Relaxed crystal structures

TlNd4Te3 (I4/mmm), relaxed in r2SCAN+rVV10:
{"group": "I4/mmm", "cell": {"a": 6.339, "c": 12.681}, "sites": [["Tl", "2a", 0, 0, 0], ["Nd", "4c", 0, 0.5, 0], ["Nd", "4e", 0, 0, 0.2467], ["Te", "2b", 0, 0, 0.5], ["Te", "4d", 0, 0.5, 0.25]]}

Sc4SnTe3 (I4/mmm), relaxed in r2SCAN+rVV10:
{"group": "I4/mmm", "cell": {"a": 5.852, "c": 11.783}, "sites": [["Sc", "4c", 0, 0.5, 0], ["Sc", "4e", 0, 0, 0.2411], ["Sn", "2a", 0, 0, 0], ["Te", "2b", 0, 0, 0.5], ["Te", "4d", 0, 0.5, 0.25]]}
